Relaxed point defects in LaHf2N4 (Pnma)

Each is one defect in a periodic cell, named by the atoms that it adds and removes. Nearby atoms may have rearranged, and its site needn't be the most stable one. Unless it was free, the lattice is the bulk crystal's, which may come from another functional.

One N vacancy (Hf24La12N47), relaxed in r2SCAN:
83
Lattice="0 -9.8588 0 -9.8909 0 0 0 0 -11.5577" pbc="T T T"
N -3.749 -9.046 -11.321
N -3.749 -5.75 -11.321
N -3.745 -2.468 -11.318
N -0.687 -8.95 -10.634
N -0.687 -5.846 -10.634
N -0.754 -2.468 -10.638
Hf -9.045 -7.397 -10.525
Hf -5.694 -9.06 -10.342
Hf -5.694 -5.735 -10.342
Hf -9.134 -4.124 -10.323
Hf -5.7 -2.468 -10.304
Hf -9.134 -0.812 -10.323
La -2.561 -7.398 -9.961
La -2.537 -4.098 -9.866
La -2.537 -0.838 -9.866
N -7.795 -9.033 -9.677
N -7.795 -5.762 -9.677
N -7.81 -2.468 -9.626
N -5.156 -7.397 -9.09
N -5.153 -4.109 -9.062
N -5.153 -0.827 -9.062
N -0.188 -4.141 -8.266
N -0.188 -0.796 -8.266
N -2.934 -9.052 -7.714
N -9.782 -7.397 -7.678
La -7.246 -7.397 -7.731
N -2.934 -5.743 -7.713
La -7.399 -4.084 -7.591
N -2.857 -2.468 -7.554
La -7.399 -0.852 -7.591
Hf -1.05 -9.246 -7.116
Hf -1.05 -5.549 -7.116
Hf -0.685 -2.468 -7.059
Hf -4.215 -7.397 -7.049
Hf -4.221 -4.059 -7.038
Hf -4.221 -0.876 -7.038
N -5.785 -9.03 -6.676
N -5.785 -5.765 -6.676
N -5.726 -2.468 -6.696
N -9.618 -7.397 -6.314
N -8.724 -2.468 -5.987
N -0.887 -7.398 -5.604
N -1.073 -4.248 -5.545
N -1.073 -0.688 -5.545
N -4.082 -7.398 -4.958
N -4.171 -4.108 -4.922
N -4.171 -0.828 -4.922
Hf -5.647 -9.052 -4.558
Hf -5.647 -5.741 -4.558
Hf -5.744 -2.467 -4.556
Hf -9.139 -3.984 -4.404
Hf -9.139 -0.952 -4.404
Hf -9.07 -7.397 -4.139
La -2.514 -2.468 -4.06
N -7.012 -7.397 -3.978
N -7.045 -4.171 -4.037
N -7.045 -0.765 -4.037
La -2.464 -9.06 -3.938
La -2.464 -5.735 -3.938
N -9.676 -9.081 -3.261
N -9.676 -5.714 -3.261
N -9.697 -2.468 -3.231
N -4.732 -9.045 -2.528
N -4.732 -5.75 -2.528
N -4.791 -2.468 -2.537
N -2.057 -7.397 -1.886
N -2.072 -4.121 -1.892
N -2.072 -0.815 -1.892
La -7.327 -9.082 -1.754
La -7.327 -5.713 -1.754
La -7.377 -2.468 -1.676
Hf -4.199 -7.397 -1.292
Hf -4.19 -4.098 -1.281
Hf -4.19 -0.838 -1.281
Hf -0.738 -9.07 -1.219
Hf -0.738 -5.725 -1.219
Hf -0.788 -2.468 -1.179
N -9.065 -7.397 -0.985
N -9.159 -4.102 -0.862
N -9.159 -0.834 -0.862
N -6.143 -7.398 -0.298
N -6.133 -4.098 -0.27
N -6.133 -0.838 -0.27
